Relaxed structures: Fm-3m Al(100) on F-43m SiC(110)

10 cells of Al(100) on 6 of SiC(110), with [021] along [001]; the film is strained by +3.8% and −2.2% in the plane and −0.6% along its normal. The learned potential PET-MAD placed the film on the substrate, for up to three pairs of terminations. DFT then relaxed up to 6 Å on each side of the interface, with the rest of the substrate held and the rest of the film rigid, and the same atoms of each slab alone.

The interface (Al60C72Si72), relaxed in r2SCAN+rVV10:
204
Lattice="0 8.7007 0 -9.2285 0 0 0 0 43.2" pbc="T T F"
C -6.155 1.129 7.194
C -3.079 1.129 7.194
C -0.002 1.129 7.194
C -6.155 5.479 7.194
C -3.079 5.479 7.194
C -0.002 5.479 7.194
Si -7.694 1.952 7.431
Si -4.618 1.952 7.431
Si -1.542 1.952 7.431
Si -7.694 6.303 7.431
Si -4.618 6.303 7.431
Si -1.542 6.303 7.431
Si -6.154 0.003 8.663
Si -3.077 0.003 8.663
Si -0.001 0.003 8.663
C -7.692 3.291 8.7
C -4.616 3.291 8.7
C -1.54 3.291 8.7
Si -6.154 4.353 8.663
Si -3.077 4.353 8.663
Si -0.001 4.353 8.663
C -7.692 7.641 8.7
C -4.616 7.641 8.7
C -1.54 7.641 8.7
C -6.154 1.085 10.245
C -3.078 1.085 10.245
C -0.002 1.085 10.245
C -6.154 5.435 10.245
C -3.078 5.435 10.245
C -0.002 5.435 10.245
Si -7.692 2.173 10.271
Si -4.616 2.173 10.271
Si -1.539 2.173 10.271
Si -7.692 6.523 10.271
Si -4.616 6.523 10.271
Si -1.539 6.523 10.271
Si -6.153 0.003 11.786
Si -3.077 0.003 11.786
Si -0.001 0.003 11.786
C -7.692 3.267 11.79
C -4.616 3.267 11.79
C -1.54 3.267 11.79
Si -6.153 4.353 11.786
Si -3.077 4.353 11.786
Si -0.001 4.353 11.786
C -7.692 7.617 11.79
C -4.616 7.617 11.79
C -1.54 7.617 11.79
C -6.152 1.088 13.324
C -3.076 1.088 13.324
C 0 1.088 13.324
Si -7.69 2.175 13.324
Si -4.614 2.175 13.324
Si -1.538 2.175 13.324
C -6.152 5.438 13.324
C -3.076 5.438 13.324
C 0 5.438 13.324
Si -7.69 6.526 13.324
Si -4.614 6.526 13.324
Si -1.538 6.526 13.324
Si -6.152 0 14.862
Si -3.076 0 14.862
Si 0 0 14.862
C -7.69 3.263 14.862
C -4.614 3.263 14.862
C -1.538 3.263 14.862
Si -6.152 4.35 14.862
Si -3.076 4.35 14.862
Si 0 4.35 14.862
C -7.69 7.613 14.862
C -4.614 7.613 14.862
C -1.538 7.613 14.862
C -6.152 1.088 16.4
C -3.076 1.088 16.4
C 0 1.088 16.4
Si -7.69 2.175 16.4
Si -4.614 2.175 16.4
Si -1.538 2.175 16.4
C -6.152 5.438 16.4
C -3.076 5.438 16.4
C 0 5.438 16.4
Si -7.69 6.526 16.4
Si -4.614 6.526 16.4
Si -1.538 6.526 16.4
Si -6.152 0 17.938
Si -3.076 0 17.938
Si 0 0 17.938
C -7.69 3.263 17.938
C -4.614 3.263 17.938
C -1.538 3.263 17.938
Si -6.152 4.35 17.938
Si -3.076 4.35 17.938
Si 0 4.35 17.938
C -7.69 7.613 17.938
C -4.614 7.613 17.938
C -1.538 7.613 17.938
C -6.153 1.086 19.48
C -3.077 1.087 19.474
C -0.001 1.087 19.473
Si -7.69 2.176 19.476
Si -4.615 2.178 19.481
Si -1.537 2.176 19.469
C -9.227 5.44 19.482
C -6.153 5.442 19.477
C -3.077 5.443 19.472
Si -7.692 6.528 19.485
Si -4.616 6.524 19.474
Si -1.537 6.526 19.482
C -7.682 3.269 21.014
C -4.613 3.276 21.019
C -1.536 3.278 20.994
Si -9.222 4.356 21.022
Si -6.153 4.362 21.017
Si -3.073 4.357 21.003
C -7.7 7.607 21.035
C -4.619 7.605 21.015
C -1.541 7.603 21.029
Si -6.156 8.688 21.012
Si -3.081 8.692 21.005
Si -0.006 8.693 21.005
C -6.137 1.09 22.536
C -3.082 1.105 22.511
C -0.009 1.113 22.505
Si -7.692 2.16 22.538
Si -1.554 2.179 22.509
C -3.07 5.452 22.549
Si -4.626 2.18 22.56
C -0.002 5.43 22.591
C -6.168 5.468 22.563
Si -7.701 6.539 22.611
Si -4.601 6.526 22.561
Si -1.519 6.525 22.594
Si -2.984 0.037 24.046
Si -6.247 4.319 24.047
Si -3.148 4.292 24.013
Si -6.078 8.677 24.035
Si -9.188 0.069 24.057
C -7.744 3.185 24.083
C -1.62 3.208 24.063
C -4.7 3.284 24.064
Si -0.055 4.248 24.072
C -4.508 7.615 24.101
C -7.656 7.683 24.102
C -1.469 7.653 24.096
Al -1.839 1.819 25.608
Al -8.165 2.068 25.767
Al -4.037 6.482 25.757
Al -5.107 2.98 26.019
Al -1.271 7.191 26.034
Al -4.671 0.412 26.128
Al -7.523 8.059 26.082
Al -6.47 5.483 26.273
Al -2.647 4.289 26.449
Al -9.17 4.921 26.428
Al -0.113 0.357 27.943
Al -6.522 1.279 28.006
Al -0.805 2.938 27.998
Al -5.549 7.395 28.011
Al -2.81 8.233 27.996
Al -3.57 2.141 28.055
Al -7.305 3.822 28.122
Al -4.59 4.798 28.137
Al -8.253 6.556 28.226
Al -1.775 5.736 28.326
Al -4.579 0.449 30.087
Al -1.787 1.263 30.076
Al -8.293 2.126 30.064
Al -5.485 3.011 30.063
Al -2.704 3.865 30.078
Al -9.163 4.727 30.107
Al -6.423 5.653 30.097
Al -3.68 6.563 30.08
Al -0.846 7.446 30.136
Al -7.327 8.301 30.099
Al -9.184 0.423 32.09
Al -6.415 1.293 32.09
Al -3.647 2.163 32.09
Al -0.878 3.033 32.09
Al -7.338 3.903 32.09
Al -4.57 4.774 32.09
Al -1.801 5.644 32.09
Al -8.261 6.514 32.09
Al -5.492 7.384 32.09
Al -2.724 8.254 32.09
Al -4.571 0.423 34.089
Al -1.802 1.294 34.089
Al -8.262 2.164 34.089
Al -5.494 3.034 34.089
Al -2.725 3.904 34.089
Al -9.185 4.774 34.089
Al -6.417 5.644 34.089
Al -3.648 6.514 34.089
Al -0.879 7.384 34.089
Al -7.339 8.254 34.089
Al -9.186 0.423 36.109
Al -6.417 1.293 36.109
Al -3.649 2.163 36.109
Al -0.88 3.034 36.109
Al -7.34 3.904 36.109
Al -4.572 4.774 36.109
Al -1.803 5.644 36.109
Al -8.263 6.514 36.109
Al -5.495 7.384 36.109
Al -2.726 8.254 36.109

The strained slab of Fm-3m Al(100) alone (Al60), relaxed in r2SCAN+rVV10:
60
Lattice="0 8.7007 0 -9.2285 0 0 0 0 24" pbc="T T F"
Al -4.576 0.431 6.977
Al -1.807 1.301 6.977
Al -8.267 2.171 6.977
Al -5.499 3.041 6.977
Al -2.73 3.911 6.977
Al -9.19 4.781 6.977
Al -6.422 5.651 6.977
Al -3.653 6.521 6.977
Al -0.885 7.391 6.977
Al -7.345 8.261 6.977
Al -9.19 0.43 8.996
Al -6.421 1.3 8.996
Al -3.653 2.17 8.996
Al -0.884 3.04 8.996
Al -7.344 3.91 8.996
Al -4.576 4.78 8.996
Al -1.807 5.65 8.996
Al -8.267 6.52 8.996
Al -5.499 7.39 8.996
Al -2.73 8.261 8.996
Al -4.574 0.43 10.995
Al -1.806 1.3 10.995
Al -8.266 2.17 10.995
Al -5.497 3.04 10.995
Al -2.729 3.91 10.995
Al -9.189 4.78 10.995
Al -6.42 5.65 10.995
Al -3.652 6.52 10.995
Al -0.883 7.391 10.995
Al -7.343 8.261 10.995
Al -9.188 0.431 13.004
Al -6.42 1.301 13.004
Al -3.651 2.171 13.004
Al -0.883 3.041 13.004
Al -7.343 3.911 13.004
Al -4.574 4.781 13.004
Al -1.806 5.651 13.004
Al -8.265 6.521 13.004
Al -5.497 7.391 13.004
Al -2.728 8.261 13.004
Al -4.575 0.431 15.003
Al -1.807 1.301 15.003
Al -8.267 2.171 15.003
Al -5.498 3.041 15.003
Al -2.729 3.912 15.003
Al -9.189 4.782 15.003
Al -6.421 5.652 15.003
Al -3.652 6.522 15.003
Al -0.884 7.392 15.003
Al -7.344 8.262 15.003
Al -9.19 0.431 17.023
Al -6.422 1.301 17.023
Al -3.653 2.171 17.023
Al -0.885 3.041 17.023
Al -7.345 3.911 17.023
Al -4.576 4.781 17.023
Al -1.808 5.652 17.023
Al -8.268 6.522 17.023
Al -5.499 7.392 17.023
Al -2.73 8.262 17.023
